Relaxed structures from a DFT study of these cases:
- pseudomorphic Pb on bare TaC(100)
- Pb (Fm-3m)

They can include metastable forms and reference structures, such as a clean host or a free molecule. Learned potentials proposed many of the starting structures, and made any amorphous part.

Whole layers (C8PbTa8), relaxed in r2SCAN+rVV10 with the first 4 atoms held:
17
Lattice="2.6203 -1.7468 0 1.7468 2.6203 0 0 0 37.6" pbc="T T F"
Ta 0 0 2
C 2.184 0.437 2
C 0 0 4.227
Ta 2.184 0.437 4.227
Ta 0 0 6.462
C 2.184 0.437 6.451
C 0 0 8.663
Ta 2.184 0.437 8.699
Ta 0 0 10.882
C 2.184 0.437 10.923
C 0 0 13.123
Ta 2.184 0.437 13.146
Ta 0 0 15.342
C 2.184 0.437 15.367
Ta 2.184 0.437 17.476
C 0 0 17.639
Pb 0 0 20.161

Whole layers (C8PbTa8), relaxed in r2SCAN+rVV10 with the first 4 atoms held:
17
Lattice="2.6203 -1.7468 0 1.7468 2.6203 0 0 0 37.6" pbc="T T F"
Ta 0 0 2
C 2.184 0.437 2
C 0 0 4.227
Ta 2.184 0.437 4.227
Ta 0 0 6.466
C 2.184 0.437 6.452
C 0 0 8.663
Ta 2.184 0.437 8.703
Ta 0 0 10.883
C 2.184 0.437 10.93
C 0 0 13.123
Ta 2.184 0.437 13.149
Ta 0 0 15.347
C 2.184 0.437 15.392
Ta 2.184 0.437 17.519
C 0 0 17.627
Pb 2.184 0.437 20.677

Whole layers (C8PbTa8), relaxed in r2SCAN+rVV10 with the first 4 atoms held:
17
Lattice="2.6203 -1.7468 0 1.7468 2.6203 0 0 0 37.6" pbc="T T F"
Ta 0 0 2
C 2.184 0.437 2
C 0 0 4.227
Ta 2.184 0.437 4.227
Ta 0 0 6.46
C 2.184 0.437 6.453
C 2.62 -1.747 8.661
Ta 2.183 0.437 8.706
Ta 2.62 -1.747 10.882
C 2.183 0.437 10.927
C 2.62 -1.746 13.13
Ta 2.183 0.437 13.14
Ta 2.619 -1.746 15.357
C 2.183 0.437 15.37
Ta 2.183 0.437 17.505
C 2.619 -1.746 17.641
Pb 1.308 -0.872 20.372

Whole layers (C8PbTa8), relaxed in PBEsol with the first 4 atoms held:
17
Lattice="2.6203 -1.7468 0 1.7468 2.6203 0 0 0 37.6" pbc="T T F"
Ta 0 0 2
C 2.184 0.437 2
C 0 0 4.227
Ta 2.184 0.437 4.227
Ta 0 0 6.444
C 2.183 0.437 6.441
C 2.62 -1.746 8.64
Ta 2.183 0.437 8.679
Ta 2.62 -1.746 10.853
C 2.183 0.437 10.891
C 2.619 -1.746 13.089
Ta 2.183 0.437 13.095
Ta 2.619 -1.746 15.302
C 2.183 0.438 15.312
Ta 2.182 0.438 17.433
C 2.619 -1.746 17.589
Pb 1.305 -0.87 20.255

Whole layers (C8PbTa8), relaxed in rev-vdW-DF2 with the first 4 atoms held:
17
Lattice="2.6203 -1.7468 0 1.7468 2.6203 0 0 0 37.6" pbc="T T F"
Ta 0 0 2
C 2.184 0.437 2
C 0 0 4.227
Ta 2.184 0.437 4.227
Ta 0 0 6.464
C 2.184 0.436 6.461
C 0.001 0 8.674
Ta 2.184 0.436 8.717
Ta 0.001 -0.001 10.903
C 2.185 0.436 10.945
C 0.002 -0.001 13.155
Ta 2.185 0.436 13.165
Ta 0.002 -0.001 15.387
C 2.186 0.436 15.401
Ta 2.186 0.435 17.54
C 0.002 -0.001 17.685
Pb 1.312 -0.875 20.432

Whole layers (C8PbTa8), relaxed in RPBE with the first 4 atoms held:
17
Lattice="2.6203 -1.7468 0 1.7468 2.6203 0 0 0 37.6" pbc="T T F"
Ta 0 0 2
C 2.184 0.437 2
C 0 0 4.227
Ta 2.184 0.437 4.227
Ta 2.62 -1.746 6.49
C 2.183 0.437 6.487
C 2.619 -1.746 8.719
Ta 2.182 0.437 8.768
Ta 2.619 -1.746 10.97
C 2.182 0.438 11.017
C 2.618 -1.745 13.245
Ta 2.182 0.438 13.259
Ta 2.618 -1.745 15.499
C 2.181 0.438 15.518
Ta 2.181 0.438 17.677
C 2.618 -1.745 17.818
Pb 1.308 -0.871 20.673

Whole layers (C8Pb2Ta8), relaxed in r2SCAN+rVV10 with the first 4 atoms held:
18
Lattice="2.6203 -1.7468 0 1.7468 2.6203 0 0 0 37.6" pbc="T T F"
Ta 0 0 2
C 2.184 0.437 2
C 0 0 4.227
Ta 2.184 0.437 4.227
Ta 0 0 6.465
C 2.184 0.437 6.452
C 0.001 0 8.661
Ta 2.184 0.436 8.705
Ta 0.001 0 10.879
C 2.184 0.436 10.929
C 0.001 0 13.126
Ta 2.185 0.436 13.145
Ta 0.001 -0.001 15.345
C 2.185 0.436 15.376
Ta 2.185 0.436 17.485
C 0.002 -0.001 17.635
Pb 3.058 1.719 20.539
Pb 0.897 1.267 23.282

Whole layers (C8Pb2Ta8), relaxed in r2SCAN+rVV10 with the first 4 atoms held:
18
Lattice="2.6203 -1.7468 0 1.7468 2.6203 0 0 0 37.6" pbc="T T F"
Ta 0 0 2
C 2.184 0.437 2
C 0 0 4.227
Ta 2.184 0.437 4.227
Ta 0 0 6.467
C 2.184 0.437 6.452
C 0 0 8.663
Ta 2.184 0.437 8.705
Ta 0 0 10.88
C 2.184 0.437 10.929
C 0 0 13.125
Ta 2.184 0.437 13.148
Ta 0 0 15.339
C 2.184 0.437 15.375
Ta 2.184 0.437 17.47
C 0 0 17.648
Pb 0 0 20.559
Pb 2.184 0.437 23.401

Whole layers (C8Pb2Ta8), relaxed in PBEsol with the first 4 atoms held:
18
Lattice="2.6203 -1.7468 0 1.7468 2.6203 0 0 0 37.6" pbc="T T F"
Ta 0 0 2
C 2.184 0.437 2
C 0 0 4.227
Ta 2.184 0.437 4.227
Ta 0 0 6.448
C 2.184 0.437 6.439
C 0 0 8.641
Ta 2.184 0.437 8.679
Ta 0 0 10.852
C 2.184 0.437 10.893
Ta 2.183 0.437 13.1
C 1.747 2.62 13.086
C 2.184 0.437 15.32
Ta 1.746 2.62 15.295
Ta 2.184 0.437 17.425
C 0 0 17.574
Pb 3.417 -0.549 20.428
Pb 2.869 1.474 23.153

Whole layers (C8Pb2Ta8), relaxed in rev-vdW-DF2 with the first 4 atoms held:
18
Lattice="2.6203 -1.7468 0 1.7468 2.6203 0 0 0 37.6" pbc="T T F"
Ta 0 0 2
C 2.184 0.437 2
C 0 0 4.227
Ta 2.184 0.437 4.227
Ta 2.62 -1.746 6.469
C 2.184 0.437 6.459
C 2.62 -1.745 8.675
Ta 2.184 0.438 8.717
Ta 2.62 -1.745 10.901
C 2.184 0.438 10.948
C 2.621 -1.745 13.152
Ta 2.184 0.439 13.169
Ta 2.621 -1.745 15.378
C 2.184 0.439 15.412
Ta 2.184 0.439 17.534
C 2.62 -1.74 17.673
Pb 2.036 1.111 20.696
Pb 2.337 -0.582 23.506

Whole layers (C8Pb2Ta8), relaxed in RPBE with the first 4 atoms held:
18
Lattice="2.6203 -1.7468 0 1.7468 2.6203 0 0 0 37.6" pbc="T T F"
Ta 0 0 2
C 2.184 0.437 2
C 0 0 4.227
Ta 2.184 0.437 4.227
Ta 0 0 6.495
C 2.184 0.437 6.486
C 0 0 8.721
Ta 2.184 0.437 8.767
Ta 0 0 10.967
C 2.184 0.437 11.02
C 0 0 13.242
Ta 2.184 0.437 13.263
Ta 0.001 0 15.489
C 2.184 0.437 15.527
Ta 2.185 0.437 17.663
C 4.365 0.873 17.815
Pb 1.482 0.298 20.961
Pb 3.121 0.632 23.855

Whole layers (C8Pb2Ta8), relaxed in r2SCAN+rVV10 with the first 4 atoms held:
18
Lattice="2.6203 -1.7468 0 1.7468 2.6203 0 0 0 37.6" pbc="T T F"
Ta 0 0 2
C 2.184 0.437 2
C 0 0 4.227
Ta 2.184 0.437 4.227
Ta 0 0 6.465
C 2.183 0.437 6.452
C 2.62 -1.747 8.663
Ta 2.183 0.437 8.704
Ta 2.62 -1.747 10.882
C 2.183 0.437 10.929
C 2.62 -1.746 13.125
Ta 2.183 0.437 13.149
Ta 2.62 -1.746 15.352
C 2.183 0.437 15.383
Ta 2.183 0.437 17.507
C 2.62 -1.746 17.625
Pb 2.186 0.443 20.653
Pb 3.497 -0.427 23.484

Whole layers (C8Pb2Ta8), relaxed in r2SCAN+rVV10 with the first 4 atoms held:
18
Lattice="2.6203 -1.7468 0 1.7468 2.6203 0 0 0 37.6" pbc="T T F"
Ta 0 0 2
C 2.184 0.437 2
C 0 0 4.227
Ta 2.184 0.437 4.227
Ta 0 0 6.465
C 2.184 0.437 6.452
C 0 0 8.663
Ta 2.183 0.437 8.704
Ta 0 0 10.882
C 2.183 0.437 10.929
C 0 0 13.125
Ta 2.183 0.437 13.148
C 2.183 0.436 15.382
Ta 1.747 2.62 15.352
Ta 2.183 0.436 17.507
C 1.747 2.62 17.625
Pb 2.183 0.433 20.653
Pb 3.057 1.742 23.484

Whole layers (C8Pb3Ta8), relaxed in r2SCAN+rVV10 with the first 4 atoms held:
19
Lattice="2.6203 -1.7468 0 1.7468 2.6203 0 0 0 37.6" pbc="T T F"
Ta 0 0 2
C 2.184 0.437 2
C 0 0 4.227
Ta 2.184 0.437 4.227
Ta 0 0 6.46
C 2.184 0.437 6.453
C 0 0 8.661
Ta 2.184 0.437 8.707
Ta 0 0 10.883
C 2.184 0.437 10.926
C 0.001 0 13.128
Ta 2.184 0.437 13.138
Ta 2.62 -1.746 15.354
C 2.184 0.437 15.373
Ta 2.184 0.437 17.504
C 0.001 0 17.626
Pb 1.528 -1.015 20.44
Pb 1.584 0.841 23.485
Pb 1.656 -1.099 26.271

Whole layers (C8Pb3Ta8), relaxed in r2SCAN+rVV10 with the first 4 atoms held:
19
Lattice="2.6203 -1.7468 0 1.7468 2.6203 0 0 0 37.6" pbc="T T F"
Ta 0 0 2
C 2.184 0.437 2
C 0 0 4.227
Ta 2.184 0.437 4.227
Ta 0 0 6.463
C 2.184 0.436 6.452
C 0.001 -0.001 8.664
Ta 2.184 0.436 8.703
Ta 0.001 -0.001 10.883
C 2.184 0.436 10.927
C 0.001 -0.001 13.126
Ta 2.185 0.436 13.148
Ta 0.002 -0.001 15.344
C 2.185 0.436 15.374
Ta 2.185 0.436 17.481
C 0.002 -0.001 17.644
Pb 0.009 -0.006 20.305
Pb 2.195 0.429 23.39
Pb 0.015 -0.01 26.081

Whole layers (C8Pb3Ta8), relaxed in PBEsol with the first 4 atoms held:
19
Lattice="2.6203 -1.7468 0 1.7468 2.6203 0 0 0 37.6" pbc="T T F"
Ta 0 0 2
C 2.184 0.437 2
C 0 0 4.227
Ta 2.184 0.437 4.227
Ta 0 0 6.445
C 2.184 0.437 6.441
C 0 0 8.641
Ta 2.184 0.437 8.679
Ta 0 0 10.854
C 2.184 0.437 10.891
Ta 2.184 0.437 13.095
C 1.747 2.62 13.088
Ta 0.001 0.002 15.3
C 2.184 0.437 15.316
Ta 2.183 0.437 17.434
C 0 0 17.576
Pb 3.328 -0.682 20.331
Pb 2.788 1.35 23.277
Pb 3.298 -0.721 25.98

Whole layers (C8Pb3Ta8), relaxed in rev-vdW-DF2 with the first 4 atoms held:
19
Lattice="2.6203 -1.7468 0 1.7468 2.6203 0 0 0 37.6" pbc="T T F"
Ta 0 0 2
C 2.184 0.437 2
C 0 0 4.227
Ta 2.184 0.437 4.227
C 2.183 0.436 6.461
Ta 1.747 2.62 6.464
Ta 2.183 0.436 8.718
C 1.746 2.62 8.674
C 2.183 0.436 10.945
Ta 1.746 2.62 10.904
Ta 2.183 0.436 13.165
C 1.746 2.619 13.154
C 2.183 0.436 15.404
Ta 1.746 2.62 15.385
Ta 2.183 0.436 17.539
C 4.366 0.872 17.674
Pb 0.771 1.151 20.504
Pb 2.804 1.361 23.541
Pb 0.721 1.076 26.337

Whole layers (C8Pb3Ta8), relaxed in RPBE with the first 4 atoms held:
19
Lattice="2.6203 -1.7468 0 1.7468 2.6203 0 0 0 37.6" pbc="T T F"
Ta 0 0 2
C 2.184 0.437 2
C 0 0 4.227
Ta 2.184 0.437 4.227
Ta 2.62 -1.747 6.492
C 2.183 0.437 6.487
C 2.62 -1.746 8.721
Ta 2.183 0.437 8.768
Ta 2.62 -1.746 10.971
C 2.184 0.437 11.019
C 0 0 13.243
Ta 2.184 0.437 13.263
Ta 0.003 0 15.497
C 2.184 0.437 15.526
Ta 2.187 0.436 17.678
C 2.618 -1.745 17.808
Pb 1.3 0.709 20.865
Pb 3.025 1.08 23.991
Pb 1.232 0.62 26.915

Whole layers (C8Pb3Ta8), relaxed in r2SCAN+rVV10 with the first 4 atoms held:
19
Lattice="2.6203 -1.7468 0 1.7468 2.6203 0 0 0 37.6" pbc="T T F"
Ta 0 0 2
C 2.184 0.437 2
C 0 0 4.227
Ta 2.184 0.437 4.227
C 2.183 0.436 6.454
Ta 1.746 2.62 6.46
Ta 2.183 0.436 8.707
C 1.746 2.619 8.661
C 2.183 0.435 10.926
Ta 1.746 2.619 10.884
Ta 2.182 0.435 13.138
C 1.745 2.618 13.129
C 2.182 0.435 15.373
Ta 1.746 2.619 15.354
Ta 2.182 0.434 17.504
C 1.745 2.617 17.627
Pb 0.727 1.085 20.44
Pb 2.584 1.032 23.485
Pb 0.646 0.96 26.271

Whole layers (C8Pb3Ta8), relaxed in r2SCAN+rVV10 with the first 4 atoms held:
19
Lattice="2.6203 -1.7468 0 1.7468 2.6203 0 0 0 37.6" pbc="T T F"
Ta 0 0 2
C 2.184 0.437 2
C 0 0 4.227
Ta 2.184 0.437 4.227
Ta 0 0 6.462
C 2.184 0.437 6.453
C 0 0 8.662
Ta 2.184 0.437 8.706
Ta 0 0 10.883
C 2.184 0.437 10.928
C 0.001 -0.001 13.128
Ta 2.185 0.436 13.141
Ta 0.006 -0.001 15.355
C 2.186 0.436 15.378
Ta 2.192 0.434 17.51
C 2.618 -1.746 17.624
Pb 1.185 0.754 20.523
Pb 2.796 1.186 23.516
Pb 1.218 0.582 26.35
